Relaxed point defects in MgAsTl (P21/m)

Each is one defect in a periodic cell, named by the atoms that it adds and removes. Nearby atoms may have rearranged, and its site needn't be the most stable one. Unless it was free, the lattice is the bulk crystal's, which may come from another functional.

One Mg vacancy (As24Mg23Tl24), relaxed in r2SCAN:
71
Lattice="6.6494 -9.2109 -7.0535 0 18.4218 0 0.8951 18.4218 14.1119" pbc="T T T"
Tl 4.696 -1.203 -4.165
Tl 4.696 3.505 -4.165
Tl 4.734 8.075 -4.216
Tl 4.734 12.649 -4.216
Tl 6.702 -3.484 -2.875
Tl 6.606 1.151 -2.858
Tl 6.702 5.787 -2.875
Tl 6.639 10.362 -2.822
As 3.51 -1.278 -1.437
As 3.51 3.581 -1.437
As 3.563 8.099 -1.34
As 3.563 12.625 -1.34
Mg 1.208 3.39 -0.081
Mg 1.187 8.06 -0.055
Mg 1.187 12.665 -0.055
Mg 1.208 17.335 -0.081
Mg 5.783 3.373 -0.048
Mg 5.933 8.061 -0.043
Mg 5.933 12.664 -0.043
Mg 5.783 17.351 -0.048
Mg 3.58 5.793 0.068
Mg 3.589 10.362 0.124
Mg 3.58 14.931 0.068
As 1.213 5.738 1.356
As 5.93 5.734 1.368
As 1.206 10.362 1.395
As 5.96 10.362 1.388
As 1.213 14.987 1.356
As 5.93 14.99 1.368
As 1.078 19.573 1.431
As 5.975 19.573 1.451
Tl 2.832 17.438 2.752
Tl 2.832 21.708 2.752
Tl 2.773 8.061 2.927
Tl 2.773 12.664 2.927
Tl 4.733 5.708 4.151
Tl 4.781 10.362 4.166
Tl 4.733 15.016 4.151
Tl 4.822 19.573 4.211
As 1.558 8.075 5.71
As 6.359 8.073 5.687
As 1.558 12.65 5.71
As 6.359 12.651 5.687
As 1.643 17.268 5.695
As 6.374 17.283 5.719
As 1.643 21.879 5.695
As 6.374 21.863 5.719
Mg 3.964 12.653 6.936
Mg 3.964 26.494 6.936
Mg 3.994 17.278 6.992
Mg 3.994 21.868 6.992
Mg 1.637 14.957 7.136
Mg 6.403 14.954 7.114
Mg 1.671 19.573 7.139
Mg 1.637 24.189 7.136
Mg 6.403 24.192 7.114
Mg 1.631 10.362 7.186
Mg 6.348 10.362 7.151
Mg 6.375 19.573 7.192
As 4.021 14.944 8.381
As 4.021 24.202 8.381
As 3.997 28.784 8.412
As 4.004 19.573 8.469
Tl 0.895 26.506 9.926
Tl 0.895 31.062 9.926
Tl 0.978 17.309 9.973
Tl 0.978 21.837 9.973
Tl 2.884 14.931 11.235
Tl 2.884 24.215 11.235
Tl 2.858 28.784 11.262
Tl 2.985 19.573 11.541
